Relaxed structures from a DFT study of the reaction O-H* + SiPh(OMe)3 → O-Si(OMe)3* + C6H6 (first ligand exchange) on α-cristobalite SiO2(101) with 4.9 single silanols per nm²

They can include metastable forms and reference structures, such as a clean host or a free molecule. Learned potentials proposed many of the starting structures, and made any amorphous part.

A slab (C9H30O67Si33), relaxed in r2SCAN+rVV10 with the first 40 atoms held:
139
Lattice="12.8567 0 0 -2.0524 12.6918 0 0 0 27.5" pbc="T T F"
H 7.08 2.814 6
H 3.353 5.987 6
H -0.375 9.16 6
H 8.755 12.333 6
H 1.73 0.184 6.474
H 10.859 3.357 6.474
H 7.132 6.53 6.474
H 3.405 9.703 6.474
O 5.86 1.102 7.332
O 2.133 4.275 7.332
O 11.262 7.448 7.332
O 7.535 10.621 7.332
Si 6.589 2.542 7.355
Si 2.862 5.715 7.355
Si -0.866 8.888 7.355
Si 8.264 12.061 7.355
Si 2.254 0.295 7.843
O 9.267 0.518 7.773
Si 11.383 3.467 7.843
O 5.539 3.691 7.773
Si 7.656 6.64 7.843
O 1.812 6.864 7.773
Si 3.929 9.813 7.843
O 10.941 10.037 7.773
O 0 2.816 7.898
O 9.129 5.989 7.898
O 5.402 9.162 7.898
O 1.675 12.335 7.898
Si 5.232 0.017 8.345
O 2.383 1.84 8.29
Si 1.505 3.19 8.345
O 11.512 5.013 8.29
Si 10.634 6.363 8.345
O 7.785 8.186 8.29
Si 6.907 9.536 8.345
O 4.058 11.358 8.29
O 7.806 2.577 8.414
O 4.078 5.75 8.414
O 0.351 8.923 8.414
O 9.481 12.096 8.414
Si 9.102 1.721 8.845
Si 10.775 11.239 8.849
O 10.409 2.67 8.866
Si 5.38 4.893 8.851
O 6.681 5.85 8.862
Si 1.649 8.066 8.857
O 2.954 9.018 8.864
O -0.773 12.187 8.867
O 5.264 0.628 9.839
O 1.549 3.799 9.838
O 10.687 7.006 9.822
O 6.933 10.169 9.829
O 8.862 1.152 10.334
O 10.528 10.674 10.342
O 5.209 4.32 10.35
O 1.448 7.511 10.364
O 9.286 5.265 11.19
O 5.491 8.487 11.235
Si 4.647 0.369 11.307
O 0.159 2.109 11.293
Si 0.938 3.528 11.304
Si 10.032 6.7 11.256
Si 6.28 9.9 11.275
O 1.815 11.64 11.29
O -0.101 4.723 11.638
O 8.972 7.865 11.61
O 5.273 11.1 11.648
O 3.629 1.57 11.662
Si 9.423 1.32 11.838
O 10.887 0.654 11.938
Si 5.709 4.524 11.878
Si 1.936 7.687 11.9
Si 11.052 10.818 11.864
O -0.332 10.174 11.976
O 7.189 3.916 12.097
O 3.412 7.068 12.096
O 9.569 2.873 12.263
Si 8.741 4.256 12.342
O 5.814 6.09 12.267
O 2.029 9.237 12.347
O -1.688 12.358 12.339
O 5.818 0.374 12.422
Si 12.397 1.062 12.359
O 2.102 3.555 12.42
O 11.186 6.719 12.391
Si 4.952 7.45 12.365
O 7.456 9.879 12.39
Si 1.177 10.615 12.368
Si 8.763 9 12.741
O 8.418 0.551 12.838
Si 3.435 2.708 12.805
O 4.679 3.743 12.834
Si -0.349 5.857 12.761
O 10.039 9.99 12.824
Si 5.102 12.235 12.798
O 0.905 6.874 12.851
O 12.47 1.776 13.813
O 8.964 4.976 13.794
O 5.1 8.136 13.836
O 1.237 11.349 13.813
H 9.871 4.94 14.131
O -0.698 5.149 14.189
H 8.653 7.338 14.227
H 5.999 8.228 14.176
O 8.469 8.285 14.179
H 8.486 11.821 14.161
H 3.285 1.091 14.346
O 3.275 2.051 14.267
H -0.332 4.266 14.327
H 4.55 10.732 14.344
O 5.024 11.566 14.271
H -0.612 8.772 14.392
H 0.519 11.104 14.434
H 12.324 1.16 14.559
C 8.633 11.809 15.24
C -1.038 9.148 15.322
O -0.889 10.579 15.32
H 10.766 8.869 15.37
H 8.579 10.779 15.599
O 9.908 12.4 15.551
H 7.847 12.401 15.709
H -0.506 8.723 16.173
Si -1.704 11.623 16.286
C 1.514 0.266 16.783
H 1.194 11.671 16.781
H 0.024 1.822 16.893
C 1.071 1.572 17.033
C 0.821 12.672 16.972
C 3.759 0.966 17.385
H 4.81 0.731 17.507
C 1.955 2.557 17.451
O 10.577 10.687 17.491
C 3.3 2.255 17.624
H 1.598 3.565 17.627
H 3.993 3.028 17.93
H 8.854 11.621 18.197
C 9.803 11.216 18.56
H 10.348 12.006 19.086
H 9.596 10.405 19.256

A slab (C9H30O67Si33), relaxed in r2SCAN+rVV10 with the first 40 atoms held:
139
Lattice="12.8567 0 0 -2.0524 12.6918 0 0 0 27.5" pbc="T T F"
H 7.08 2.814 6
H 3.353 5.987 6
H -0.375 9.16 6
H 8.755 12.333 6
H 1.73 0.184 6.474
H 10.859 3.357 6.474
H 7.132 6.53 6.474
H 3.405 9.703 6.474
O 5.86 1.102 7.332
O 2.133 4.275 7.332
O 11.262 7.448 7.332
O 7.535 10.621 7.332
Si 6.589 2.542 7.355
Si 2.862 5.715 7.355
Si -0.866 8.888 7.355
Si 8.264 12.061 7.355
Si 2.254 0.295 7.843
O 9.267 0.518 7.773
Si 11.383 3.467 7.843
O 5.539 3.691 7.773
Si 7.656 6.64 7.843
O 1.812 6.864 7.773
Si 3.929 9.813 7.843
O 10.941 10.037 7.773
O 0 2.816 7.898
O 9.129 5.989 7.898
O 5.402 9.162 7.898
O 1.675 12.335 7.898
Si 5.232 0.017 8.345
O 2.383 1.84 8.29
Si 1.505 3.19 8.345
O 11.512 5.013 8.29
Si 10.634 6.363 8.345
O 7.785 8.186 8.29
Si 6.907 9.536 8.345
O 4.058 11.358 8.29
O 7.806 2.577 8.414
O 4.078 5.75 8.414
O 0.351 8.923 8.414
O 9.481 12.096 8.414
Si 9.101 1.72 8.846
O 10.409 2.669 8.865
Si 5.379 4.893 8.85
O 6.68 5.85 8.862
Si 1.647 8.063 8.852
O 2.952 9.016 8.866
Si 10.78 11.24 8.85
O -0.773 12.192 8.865
O 5.23 0.645 9.833
O 1.571 3.815 9.829
O 10.68 7.003 9.824
O 6.934 10.149 9.841
O 8.864 1.152 10.338
O 5.205 4.313 10.344
O 1.422 7.479 10.342
O 10.577 10.681 10.352
O 0.158 2.106 11.224
O 9.27 5.277 11.2
Si 4.628 0.385 11.307
Si 0.935 3.525 11.278
Si 10.032 6.704 11.263
O 5.466 8.505 11.272
Si 6.283 9.901 11.296
O 1.82 11.64 11.297
O -0.123 4.705 11.603
O 8.995 7.885 11.629
O 3.597 1.564 11.699
O 5.305 11.125 11.663
Si 9.429 1.322 11.842
O 10.897 0.665 11.941
Si 5.704 4.526 11.87
Si 1.935 7.634 11.87
Si 11.081 10.851 11.88
O 3.404 6.993 12.028
O 7.18 3.905 12.089
O -0.307 10.209 12.062
O 5.82 6.092 12.249
Si 12.409 1.088 12.323
O 9.567 2.878 12.264
Si 8.727 4.257 12.343
O 2.044 9.187 12.296
O -1.658 12.398 12.334
O 5.833 0.421 12.38
O 2.07 3.538 12.423
O 11.192 6.701 12.391
Si 4.92 7.43 12.361
O 7.443 9.844 12.428
Si 1.235 10.583 12.374
Si -0.349 5.825 12.743
Si 3.422 2.725 12.825
O 4.667 3.754 12.826
O 0.914 6.828 12.838
Si 8.794 9.019 12.764
O 10.032 10.057 12.821
Si 5.093 12.271 12.794
O 8.442 0.544 12.855
O 12.503 1.858 13.754
O 8.931 4.97 13.8
O 1.472 11.302 13.812
O 4.961 8.054 13.858
H 9.832 4.946 14.147
H 5.734 8.556 14.133
H -0.427 4.151 14.202
O -0.669 5.087 14.165
O 8.633 8.332 14.23
O 3.346 2.149 14.326
H 8.585 7.369 14.253
O 4.909 11.629 14.271
H 12.345 1.257 14.515
H 4.005 11.373 14.484
H 2.773 1.412 14.567
H 1.107 10.895 14.608
H 11.612 7.661 15.021
H 10.11 0.083 15.108
H 8.645 11.119 15.336
H 10.479 9.79 15.383
C -0.71 8.47 15.503
O 10.048 12.636 15.592
H 1.115 7.36 15.715
C -1.353 9.684 15.715
C 8.705 12.141 15.713
H 0.945 2.772 15.923
C 0.611 8.301 15.9
O 1.607 0.843 16.31
C -0.688 10.757 16.321
C 1.285 9.348 16.523
Si -1.547 12.368 16.603
C 1.42 2.203 16.725
C 0.641 10.564 16.734
H 2.317 9.22 16.83
H 8.382 12.172 16.753
H 2.401 2.631 16.918
H 1.185 11.382 17.197
H 0.804 2.256 17.626
O 10.674 12.484 18.101
H -1.088 11.136 19.25
C -1.461 12.164 19.283
H 1.437 0.152 19.424
H 10.717 12.267 20.129

A slab (C9H30O67Si33), relaxed in r2SCAN+rVV10 with the first 40 atoms held:
139
Lattice="12.8567 0 0 -2.0524 12.6918 0 0 0 27.5" pbc="T T F"
H 7.08 2.814 6
H 3.353 5.987 6
H -0.375 9.16 6
H 8.755 12.333 6
H 1.73 0.184 6.474
H 10.859 3.357 6.474
H 7.132 6.53 6.474
H 3.405 9.703 6.474
O 5.86 1.102 7.332
O 2.133 4.275 7.332
O 11.262 7.448 7.332
O 7.535 10.621 7.332
Si 6.589 2.542 7.355
Si 2.862 5.715 7.355
Si -0.866 8.888 7.355
Si 8.264 12.061 7.355
Si 2.254 0.295 7.843
O 9.267 0.518 7.773
Si 11.383 3.467 7.843
O 5.539 3.691 7.773
Si 7.656 6.64 7.843
O 1.812 6.864 7.773
Si 3.929 9.813 7.843
O 10.941 10.037 7.773
O 0 2.816 7.898
O 9.129 5.989 7.898
O 5.402 9.162 7.898
O 1.675 12.335 7.898
Si 5.232 0.017 8.345
O 2.383 1.84 8.29
Si 1.505 3.19 8.345
O 11.512 5.013 8.29
Si 10.634 6.363 8.345
O 7.785 8.186 8.29
Si 6.907 9.536 8.345
O 4.058 11.358 8.29
O 7.806 2.577 8.414
O 4.078 5.75 8.414
O 0.351 8.923 8.414
O 9.481 12.096 8.414
Si 9.102 1.721 8.845
Si 10.776 11.239 8.85
O 10.41 2.669 8.865
Si 5.38 4.893 8.851
O 6.681 5.85 8.862
Si 1.649 8.065 8.856
O 2.954 9.018 8.864
O -0.773 12.188 8.867
O 5.264 0.633 9.837
O 1.55 3.801 9.837
O 10.688 7.008 9.82
O 6.927 10.165 9.832
O 8.864 1.153 10.336
O 5.209 4.315 10.347
O 10.534 10.675 10.343
O 1.445 7.505 10.36
O 9.287 5.268 11.187
Si 4.647 0.373 11.304
O 0.164 2.109 11.292
Si 0.941 3.529 11.304
Si 10.032 6.701 11.254
O 5.488 8.495 11.253
Si 6.282 9.904 11.284
O 1.823 11.64 11.288
O -0.101 4.722 11.638
O 8.974 7.867 11.607
O 3.625 1.57 11.661
O 5.283 11.111 11.661
Si 9.43 1.324 11.839
O 10.894 0.657 11.937
Si 5.711 4.522 11.874
Si 1.939 7.68 11.894
Si 11.058 10.818 11.865
O -0.323 10.178 11.979
O 7.192 3.913 12.092
O 3.412 7.054 12.084
O 9.576 2.878 12.262
Si 8.742 4.258 12.339
O 5.819 6.088 12.255
O 2.038 9.231 12.335
O -1.683 12.359 12.341
O 5.821 0.386 12.415
Si 12.404 1.063 12.36
O 2.104 3.558 12.42
O 11.187 6.72 12.388
Si 4.948 7.443 12.369
O 7.462 9.88 12.395
Si 1.19 10.61 12.364
Si 8.77 8.999 12.743
O 8.429 0.556 12.844
Si 3.436 2.709 12.804
O 4.682 3.742 12.831
Si -0.349 5.858 12.76
O 0.905 6.874 12.85
O 10.047 9.989 12.824
Si 5.105 12.252 12.803
O 12.479 1.777 13.814
O 8.961 4.981 13.789
O 1.268 11.334 13.814
O 5.074 8.102 13.85
H 9.866 4.945 14.13
O -0.7 5.151 14.188
H 8.65 7.33 14.219
H 5.964 8.249 14.189
O 8.49 8.282 14.182
H 8.52 11.81 14.167
H 3.279 1.093 14.348
O 3.278 2.052 14.267
H -0.332 4.27 14.329
O 5.015 11.609 14.287
H -0.568 8.748 14.391
H 4.37 10.908 14.419
H 0.551 11.086 14.436
H 12.351 1.158 14.56
C 8.667 11.809 15.247
H 10.787 8.856 15.332
C -1.015 9.128 15.31
O -0.857 10.558 15.311
H 8.6 10.784 15.618
O 9.948 12.388 15.551
H 7.889 12.416 15.709
H -0.506 8.7 16.174
Si -1.665 11.602 16.281
C 1.562 0.237 16.778
H 1.234 11.63 16.771
H 0.083 1.801 16.896
C 1.128 1.544 17.034
C 0.868 12.634 16.964
C 3.813 0.92 17.379
H 4.862 0.679 17.499
C 2.019 2.523 17.451
O 10.611 10.665 17.483
C 3.362 2.212 17.62
H 1.669 3.532 17.631
H 4.061 2.981 17.927
H 8.938 11.683 18.198
C 9.848 11.194 18.56
H 10.434 11.916 19.136
H 9.567 10.366 19.209

A slab (C9H30O67Si33), relaxed in r2SCAN+rVV10 with the first 40 atoms held:
139
Lattice="12.8567 0 0 -2.0524 12.6918 0 0 0 27.5" pbc="T T F"
H 7.08 2.814 6
H 3.353 5.987 6
H -0.375 9.16 6
H 8.755 12.333 6
H 1.73 0.184 6.474
H 10.859 3.357 6.474
H 7.132 6.53 6.474
H 3.405 9.703 6.474
O 5.86 1.102 7.332
O 2.133 4.275 7.332
O 11.262 7.448 7.332
O 7.535 10.621 7.332
Si 6.589 2.542 7.355
Si 2.862 5.715 7.355
Si -0.866 8.888 7.355
Si 8.264 12.061 7.355
Si 2.254 0.294 7.843
O 9.266 0.518 7.774
Si 11.383 3.467 7.843
O 5.539 3.691 7.774
Si 7.656 6.64 7.843
O 1.812 6.864 7.774
Si 3.929 9.813 7.843
O 10.942 10.037 7.774
O 0 2.816 7.898
O 9.129 5.989 7.898
O 5.402 9.162 7.898
O 1.675 12.335 7.898
Si 5.232 0.017 8.345
O 2.383 1.84 8.29
Si 1.505 3.19 8.345
O 11.512 5.013 8.29
Si 10.634 6.363 8.345
O 7.785 8.186 8.29
Si 6.907 9.536 8.345
O 4.058 11.358 8.29
O 7.806 2.577 8.414
O 4.078 5.75 8.414
O 0.351 8.923 8.414
O 9.48 12.096 8.414
Si 10.776 11.239 8.846
Si 9.107 1.719 8.85
O 10.408 2.677 8.863
Si 5.374 4.89 8.853
O 6.68 5.843 8.866
Si 1.65 8.067 8.851
O 2.954 9.019 8.865
O -0.773 12.188 8.866
O 5.299 0.641 9.83
O 1.551 3.832 9.823
O 10.657 6.98 9.84
O 6.904 10.167 9.831
O 8.936 1.138 10.344
O 5.153 4.307 10.344
O 10.539 10.671 10.338
O 1.447 7.507 10.352
O 0.14 2.108 11.2
O 1.832 11.627 11.228
Si 4.663 0.354 11.278
Si 0.902 3.534 11.263
O 9.197 5.335 11.275
Si 10.009 6.734 11.296
O 5.548 8.471 11.296
Si 6.303 9.908 11.307
O 3.606 1.536 11.6
O -0.134 4.715 11.631
O 9.028 7.956 11.664
O 5.272 11.086 11.701
Si -1.752 10.843 11.841
Si 9.436 1.353 11.87
Si 5.665 4.466 11.872
Si 1.953 7.677 11.88
O -0.285 10.183 11.942
O 7.135 3.829 12.038
O 10.911 0.733 12.095
O 3.422 7.038 12.061
O 9.552 2.92 12.242
Si 12.459 1.085 12.344
O 5.773 6.019 12.297
O 2.069 9.224 12.333
Si 1.228 10.606 12.325
O -1.611 12.399 12.259
O 5.798 0.37 12.424
O 2.063 3.532 12.391
Si 8.655 4.258 12.363
O 11.176 6.686 12.422
Si 4.963 7.415 12.373
O 7.509 9.947 12.378
Si 3.379 2.656 12.74
O 8.396 0.585 12.826
O 4.644 3.658 12.838
Si -0.339 5.852 12.763
O 0.907 6.88 12.824
Si 8.82 9.102 12.796
Si 5.098 12.249 12.827
O 10.118 10.066 12.855
O -0.185 1.797 13.801
O 5.202 8.136 13.809
O 1.322 11.369 13.759
O 8.706 4.879 13.861
H 0.719 1.768 14.142
H 3.311 0.986 14.206
O 3.056 1.918 14.162
O -0.527 5.162 14.225
H 9.526 5.28 14.165
H -0.501 4.198 14.254
O 8.64 8.469 14.276
O 5.021 11.677 14.329
H 7.748 8.171 14.478
H 1.166 10.765 14.518
H 4.835 7.738 14.608
H 4.434 10.955 14.579
H -1 9.379 14.936
H 2.583 4.526 14.957
H 1.427 6.641 15.325
C 3.1 5.331 15.465
H -0.415 7.861 15.642
O 0.939 9.449 15.598
H 4.931 4.234 15.694
C 2.442 6.535 15.683
C -0.4 8.949 15.736
C 4.414 5.166 15.887
H 2.489 12.278 16.003
C 3.084 7.603 16.324
O 3.289 10.385 16.316
C 5.065 6.208 16.543
Si 2.204 9.202 16.61
H -0.812 9.238 16.703
C 3.088 11.74 16.741
C 4.406 7.414 16.761
H 4.064 12.215 16.81
H 6.092 6.085 16.866
H 4.934 8.229 17.246
H 2.585 11.773 17.71
O 1.572 9.31 18.11
H 2.677 7.972 19.26
C 2.301 8.999 19.29
H 3.147 9.68 19.422
H 1.628 9.105 20.139

A slab (C3H24O67Si33), relaxed in r2SCAN+rVV10 with the first 40 atoms held:
127
Lattice="12.8567 0 0 -2.0524 12.6918 0 0 0 27.5" pbc="T T F"
H 7.08 2.814 6
H 3.353 5.987 6
H -0.375 9.16 6
H 8.755 12.333 6
H 1.73 0.184 6.474
H 10.859 3.357 6.474
H 7.132 6.53 6.474
H 3.405 9.703 6.474
O 5.86 1.102 7.332
O 2.133 4.275 7.332
O 11.262 7.448 7.332
O 7.535 10.621 7.332
Si 6.589 2.542 7.355
Si 2.862 5.715 7.355
Si -0.866 8.888 7.355
Si 8.264 12.061 7.355
Si 2.254 0.295 7.843
O 9.267 0.518 7.773
Si 11.383 3.467 7.843
O 5.539 3.691 7.773
Si 7.656 6.64 7.843
O 1.812 6.864 7.773
Si 3.929 9.813 7.843
O 10.941 10.037 7.773
O 0 2.816 7.898
O 9.129 5.989 7.898
O 5.402 9.162 7.898
O 1.675 12.335 7.898
Si 5.232 0.017 8.345
O 2.383 1.84 8.29
Si 1.505 3.19 8.345
O 11.512 5.013 8.29
Si 10.634 6.363 8.345
O 7.785 8.186 8.29
Si 6.907 9.536 8.345
O 4.058 11.358 8.29
O 7.806 2.577 8.414
O 4.078 5.75 8.414
O 0.351 8.923 8.414
O 9.481 12.096 8.414
Si 10.772 11.238 8.845
Si 9.11 1.721 8.851
O 10.408 2.68 8.862
Si 5.378 4.89 8.853
O 6.68 5.847 8.864
Si 1.65 8.065 8.853
O 2.952 9.021 8.865
O -0.773 12.184 8.868
O 5.251 0.625 9.846
O 1.533 3.841 9.816
O 10.681 7.012 9.818
O 6.914 10.171 9.829
O 5.19 4.3 10.345
O 10.496 10.663 10.328
O 8.961 1.154 10.354
O 1.464 7.495 10.356
O 0.165 2.112 11.237
O 9.223 5.329 11.195
Si 4.624 0.378 11.313
Si 0.895 3.559 11.263
Si 10.009 6.743 11.252
O 5.487 8.519 11.278
Si 6.278 9.934 11.291
O 1.765 11.66 11.284
O -0.16 4.731 11.616
O 8.985 7.937 11.596
O 3.614 1.588 11.676
O 5.282 11.144 11.665
Si 11.044 10.818 11.837
Si 9.45 1.375 11.883
Si 5.689 4.512 11.873
Si 1.94 7.67 11.894
O -0.347 10.149 11.912
O 10.922 0.764 12.145
O 7.168 3.906 12.099
O 3.416 7.074 12.132
O 5.803 6.081 12.229
O 9.57 2.944 12.256
Si 8.707 4.302 12.344
O 2.024 9.23 12.325
Si 1.148 10.585 12.319
O -1.642 12.367 12.264
O 5.777 0.36 12.444
Si 12.482 1.085 12.378
O 2.071 3.619 12.365
O 11.165 6.742 12.385
Si 4.965 7.451 12.385
O 7.465 9.932 12.39
Si -0.379 5.869 12.748
O 8.387 0.625 12.827
Si 3.374 2.751 12.783
O 4.662 3.731 12.847
O 0.898 6.859 12.834
Si 8.764 9.049 12.754
O 10.048 10.034 12.844
Si 5.101 12.273 12.823
O -0.106 1.76 13.84
O 8.91 5.022 13.798
O 1.135 11.247 13.79
O 5.147 8.066 13.876
H 0.825 1.801 14.11
O 2.961 2.133 14.221
H 9.807 4.971 14.156
O -0.726 5.164 14.176
H 8.674 7.378 14.234
H 6.049 8.26 14.161
O 8.439 8.311 14.167
H -0.369 4.281 14.326
O 5.067 11.659 14.308
H 3.501 1.425 14.634
H 4.391 11.031 14.609
H 2.262 8.439 15.035
H -1.252 10.782 15.214
Si 1.678 11.322 15.304
O 4.271 0.161 15.47
O 2.94 10.338 15.583
C 2.768 8.937 15.865
H 3.755 8.503 15.981
H -1.01 12.351 16.019
C -0.875 11.27 16.116
O 0.497 10.938 16.336
H 6.108 0.177 16.427
H 5.155 1.677 16.516
C 5.108 0.59 16.554
H 2.182 8.815 16.776
H -1.443 10.918 16.975
H 4.689 0.28 17.513

A slab (C3H24O67Si33), relaxed in r2SCAN+rVV10 with the first 40 atoms held:
127
Lattice="12.8567 0 0 -2.0524 12.6918 0 0 0 27.5" pbc="T T F"
H 7.08 2.814 6
H 3.353 5.987 6
H -0.375 9.16 6
H 8.755 12.333 6
H 1.73 0.184 6.474
H 10.859 3.357 6.474
H 7.132 6.53 6.474
H 3.405 9.703 6.474
O 5.86 1.102 7.332
O 2.133 4.275 7.332
O 11.262 7.448 7.332
O 7.535 10.621 7.332
Si 6.589 2.542 7.355
Si 2.862 5.715 7.355
Si -0.866 8.888 7.355
Si 8.264 12.061 7.355
Si 2.254 0.295 7.843
O 9.267 0.518 7.773
Si 11.383 3.467 7.843
O 5.539 3.691 7.773
Si 7.656 6.64 7.843
O 1.812 6.864 7.773
Si 3.929 9.813 7.843
O 10.941 10.037 7.773
O 0 2.816 7.898
O 9.129 5.989 7.898
O 5.402 9.162 7.898
O 1.675 12.335 7.898
Si 5.232 0.017 8.345
O 2.383 1.84 8.29
Si 1.505 3.19 8.345
O 11.512 5.013 8.29
Si 10.634 6.363 8.345
O 7.785 8.186 8.29
Si 6.907 9.536 8.345
O 4.058 11.358 8.29
O 7.806 2.577 8.414
O 4.078 5.75 8.414
O 0.351 8.923 8.414
O 9.481 12.096 8.414
Si 10.772 11.237 8.846
Si 9.11 1.721 8.851
O 10.408 2.68 8.861
Si 5.378 4.891 8.853
O 6.679 5.847 8.863
Si 1.65 8.065 8.853
O 2.952 9.021 8.865
O -0.773 12.184 8.867
O 5.252 0.625 9.846
O 1.533 3.841 9.816
O 10.681 7.013 9.818
O 6.913 10.172 9.829
O 5.191 4.3 10.346
O 10.495 10.662 10.328
O 8.962 1.151 10.353
O 1.462 7.494 10.355
O 0.167 2.111 11.238
O 9.224 5.33 11.196
Si 4.626 0.377 11.314
Si 0.896 3.558 11.263
Si 10.01 6.743 11.253
O 5.491 8.518 11.281
Si 6.279 9.935 11.293
O 1.768 11.659 11.284
O -0.159 4.73 11.617
O 8.986 7.937 11.598
O 3.615 1.586 11.676
O 5.283 11.143 11.669
Si 11.047 10.816 11.837
Si 9.453 1.374 11.882
Si 5.69 4.511 11.873
Si 1.942 7.668 11.891
O -0.344 10.146 11.906
O 10.924 0.762 12.146
O 7.169 3.904 12.098
O 3.418 7.071 12.125
O 5.805 6.079 12.232
O 9.573 2.944 12.252
Si 8.709 4.301 12.343
O 2.028 9.228 12.322
Si 1.151 10.582 12.316
O -1.639 12.365 12.261
O 5.779 0.361 12.445
Si 12.485 1.083 12.378
O 2.072 3.618 12.365
O 11.167 6.742 12.385
Si 4.965 7.45 12.385
O 7.469 9.935 12.389
Si -0.378 5.869 12.748
O 8.39 0.626 12.826
Si 3.375 2.749 12.783
O 4.663 3.729 12.847
O 0.901 6.858 12.833
Si 8.766 9.05 12.754
O 10.052 10.032 12.846
Si 5.103 12.274 12.826
O -0.101 1.754 13.84
O 8.911 5.018 13.798
O 1.136 11.242 13.788
O 5.136 8.065 13.877
H 0.832 1.805 14.105
O 2.96 2.13 14.219
H 9.808 4.967 14.156
O -0.727 5.167 14.177
H 8.672 7.381 14.238
H 6.035 8.265 14.167
O 8.44 8.315 14.169
H -0.359 4.292 14.338
O 5.071 11.666 14.312
H 3.493 1.417 14.632
H 4.393 11.043 14.62
H 2.503 8.382 15.021
H -1.271 10.474 15.33
Si 1.677 11.307 15.302
O 4.253 0.151 15.477
O 2.954 10.341 15.578
H -1.038 12.192 15.725
C 2.827 8.945 15.898
C -0.881 11.168 16.078
H 3.807 8.587 16.198
O 0.501 10.904 16.332
H 6.047 0.177 16.515
C 5.04 0.586 16.596
H 5.083 1.673 16.561
H 2.11 8.815 16.709
H -1.422 11.03 17.012
H 4.58 0.273 17.535

A slab (C3H24O67Si33), relaxed in r2SCAN+rVV10 with the first 40 atoms held:
127
Lattice="12.8567 0 0 -2.0524 12.6918 0 0 0 27.5" pbc="T T F"
H 7.08 2.814 6
H 3.353 5.987 6
H -0.375 9.16 6
H 8.755 12.333 6
H 1.73 0.184 6.474
H 10.859 3.357 6.474
H 7.132 6.53 6.474
H 3.405 9.703 6.474
O 5.86 1.102 7.332
O 2.133 4.275 7.332
O 11.262 7.448 7.332
O 7.535 10.621 7.332
Si 6.589 2.542 7.355
Si 2.862 5.715 7.355
Si -0.866 8.888 7.355
Si 8.264 12.061 7.355
Si 2.254 0.295 7.843
O 9.267 0.518 7.773
Si 11.383 3.467 7.843
O 5.539 3.691 7.773
Si 7.656 6.64 7.843
O 1.812 6.864 7.773
Si 3.929 9.813 7.843
O 10.941 10.037 7.773
O 0 2.816 7.898
O 9.129 5.989 7.898
O 5.402 9.162 7.898
O 1.675 12.335 7.898
Si 5.232 0.017 8.345
O 2.383 1.84 8.29
Si 1.505 3.19 8.345
O 11.512 5.013 8.29
Si 10.634 6.363 8.345
O 7.785 8.186 8.29
Si 6.907 9.536 8.345
O 4.058 11.358 8.29
O 7.806 2.577 8.414
O 4.078 5.75 8.414
O 0.351 8.923 8.414
O 9.481 12.096 8.414
Si 10.772 11.237 8.846
Si 9.11 1.721 8.851
O 10.408 2.68 8.861
Si 5.378 4.891 8.853
O 6.679 5.847 8.863
Si 1.65 8.065 8.853
O 2.952 9.021 8.865
O -0.773 12.184 8.868
O 5.251 0.625 9.846
O 1.533 3.842 9.815
O 10.681 7.013 9.818
O 6.912 10.172 9.829
O 5.191 4.3 10.346
O 10.496 10.663 10.329
O 8.962 1.151 10.353
O 1.462 7.494 10.355
O 0.168 2.111 11.236
O 9.223 5.33 11.196
Si 4.626 0.378 11.315
Si 0.896 3.558 11.263
Si 10.01 6.743 11.253
O 5.491 8.519 11.281
Si 6.279 9.935 11.293
O 1.769 11.658 11.285
O -0.16 4.729 11.617
O 8.987 7.938 11.599
O 3.615 1.586 11.676
O 5.283 11.143 11.67
Si 11.047 10.817 11.838
Si 9.453 1.375 11.882
Si 5.69 4.511 11.873
Si 1.941 7.668 11.891
O -0.344 10.147 11.91
O 10.924 0.763 12.145
O 7.169 3.904 12.099
O 3.418 7.071 12.125
O 5.805 6.079 12.231
O 9.573 2.944 12.251
Si 8.708 4.301 12.343
O 2.027 9.227 12.323
Si 1.151 10.582 12.318
O -1.638 12.367 12.262
O 5.778 0.361 12.446
Si 12.485 1.084 12.378
O 2.072 3.619 12.364
O 11.167 6.741 12.385
Si 4.965 7.45 12.384
O 7.469 9.935 12.389
Si -0.378 5.868 12.748
O 8.39 0.626 12.826
Si 3.374 2.75 12.783
O 4.662 3.729 12.846
O 0.901 6.857 12.833
Si 8.766 9.051 12.755
O 10.052 10.034 12.846
Si 5.103 12.275 12.827
O -0.102 1.758 13.839
O 8.912 5.018 13.798
O 1.139 11.241 13.791
O 5.136 8.064 13.876
H 0.831 1.806 14.105
O 2.959 2.131 14.219
H 9.809 4.969 14.155
O -0.727 5.166 14.177
H 8.673 7.383 14.239
H 6.035 8.266 14.167
O 8.44 8.317 14.17
H -0.362 4.288 14.334
O 5.072 11.668 14.314
H 3.492 1.418 14.633
H 4.392 11.048 14.624
H 2.519 8.394 15.003
H -1.29 10.543 15.338
Si 1.677 11.31 15.306
O 4.249 0.156 15.48
O 2.954 10.347 15.585
H -1.01 12.243 15.778
C 2.827 8.948 15.891
C -0.877 11.206 16.101
H 3.805 8.59 16.201
O 0.501 10.904 16.335
H 6.052 0.198 16.501
C 5.04 0.591 16.595
H 5.066 1.679 16.571
H 2.099 8.808 16.69
H -1.413 11.055 17.036
H 4.594 0.262 17.536
